Relaxed structures: LaGaO3/CaHf0.75Ti0.25O3 on SrTiO3(001)

Each layer is strained to the substrate's lattice, and an alloy is one ordered cell. In a superlattice, the layers' middles were held while the interfaces relaxed.

Bulk CaHf0.75Ti0.25O3, strained in its (001) plane, started from a⁻a⁻c⁻ tilts (CaHf0.75Ti0.25O3), relaxed in r2SCAN:
{"group": "P-1", "cell": {"a": 5.524, "b": 5.524, "c": 8.025, "alpha": 90.18, "beta": 90.4, "gamma": 90.0}, "sites": [["Ca", "2i", 0.0093, 0.508, 0.2684], ["Ca", "2i", 0.4917, 0.9897, 0.2456], ["Hf", "1a", 0, 0, 0], ["Hf", "1b", 0, 0, 0.5], ["Hf", "1e", 0.5, 0.5, 0], ["O", "2i", 0.058, 0.9397, 0.2512], ["O", "2i", 0.1858, 0.6859, 0.9451], ["O", "2i", 0.2038, 0.3105, 0.5011], ["O", "2i", 0.3047, 0.7905, 0.5499], ["O", "2i", 0.3221, 0.1783, 0.9993], ["O", "2i", 0.4452, 0.5528, 0.2575], ["Ti", "1h", 0.5, 0.5, 0.5]]}

A superlattice of the two layers (11 Ca, 13 Ga, 8 Hf, 13 La, 72 O and 3 Ti atoms), relaxed in r2SCAN:
120
Lattice="5.524 0 0 0 5.524 0 0.0506 0.13 47.1059" pbc="T T T"
Ga 2.746 2.748 0.144
Hf 5.516 5.513 0.113
O 3.856 1.153 0.366
O 4.347 3.863 0.379
O 0.538 0.2 2.034
Ca 5.458 2.569 2.035
Ca 2.81 5.26 2.03
O 2.26 2.919 2.071
O 3.854 1.187 3.593
O 4.347 3.892 3.585
Ti 2.755 2.782 3.95
Hf 5.517 0.028 4.011
O 1.178 1.68 4.374
O 1.664 4.372 4.353
Ca 2.714 0.303 5.897
O 3.287 2.626 5.904
Ca 0.058 3.027 5.912
O 4.981 5.368 5.968
O 1.078 1.748 7.516
O 1.722 4.508 7.526
Hf 0.018 0.047 7.949
Hf 2.78 2.809 7.949
O 3.839 1.111 8.372
O 4.483 3.871 8.381
O 0.563 0.245 9.943
Ca 5.494 2.59 9.994
O 2.274 2.986 9.999
Ca 2.835 5.323 10.001
O 3.885 1.246 11.547
O 4.368 3.938 11.539
Hf 0.028 0.071 11.923
Ti 2.79 2.833 11.923
O 1.211 1.728 12.307
O 1.694 4.42 12.3
Ca 2.744 0.342 13.846
O 3.305 2.68 13.847
Ca 0.085 3.076 13.853
O 5.016 5.421 13.903
O 1.099 1.797 15.459
O 1.742 4.559 15.488
Hf 0.036 0.101 15.896
Hf 2.801 2.857 15.896
O 3.857 1.161 16.326
O 4.503 3.923 16.338
O 0.577 0.32 17.894
O 2.292 3.023 17.947
Ca 5.514 2.652 17.956
Ca 2.85 5.365 17.95
O 3.881 1.283 19.55
O 4.375 4.008 19.495
Hf 0.05 0.11 19.865
Ti 2.792 2.873 19.88
O 1.738 4.509 20.182
O 1.208 1.807 20.278
O 3.255 2.825 21.789
O 5.187 5.511 21.874
La 2.782 0.29 21.968
Ca 0.086 3.061 22.015
O 1.283 1.66 23.491
O 1.588 4.416 23.532
Ga 0.05 0.12 23.803
Ga 2.811 2.895 23.782
O 4.033 1.348 24.074
O 4.325 4.12 24.098
O 0.427 0.183 25.738
La 5.546 2.761 25.723
O 2.429 2.928 25.742
La 2.841 5.517 25.758
O 4.061 1.366 27.403
O 4.332 4.126 27.396
Ga 0.05 0.125 27.685
Ga 2.814 2.883 27.681
O 1.301 1.639 27.977
O 1.567 4.406 27.969
La 2.782 0.248 29.627
O 3.196 2.839 29.627
La 0.081 3.009 29.62
O 5.191 5.597 29.628
O 1.3 1.646 31.281
O 1.564 4.408 31.281
Ga 0.051 0.13 31.57
Ga 2.813 2.892 31.57
O 4.062 1.376 31.858
O 4.326 4.138 31.858
O 0.435 0.182 33.512
La 5.544 2.772 33.512
O 2.428 2.944 33.512
La 2.843 5.534 33.512
O 4.062 1.376 35.165
O 4.326 4.138 35.165
Ga 0.051 0.13 35.454
Ga 2.813 2.892 35.454
O 1.3 1.646 35.743
O 1.564 4.408 35.743
La 2.782 0.25 37.396
O 3.197 2.84 37.396
La 0.081 3.012 37.396
O 5.19 5.602 37.396
O 1.307 1.646 39.049
O 1.561 4.406 39.047
Ga 0.054 0.134 39.329
Ga 2.816 2.897 39.335
O 4.072 1.387 39.622
O 4.324 4.149 39.621
O 0.446 0.184 41.265
La 5.555 2.784 41.26
O 2.434 2.952 41.277
La 2.851 5.546 41.268
O 4.086 1.396 42.91
O 4.328 4.16 42.91
Ga 0.057 0.136 43.188
Ga 2.831 2.908 43.226
O 1.317 1.643 43.494
O 1.563 4.414 43.506
La 2.78 0.297 45.142
La 0.085 3.016 45.116
O 5.195 5.614 45.142
O 3.238 2.824 45.161
O 1.259 1.743 46.771
O 1.671 4.439 46.801
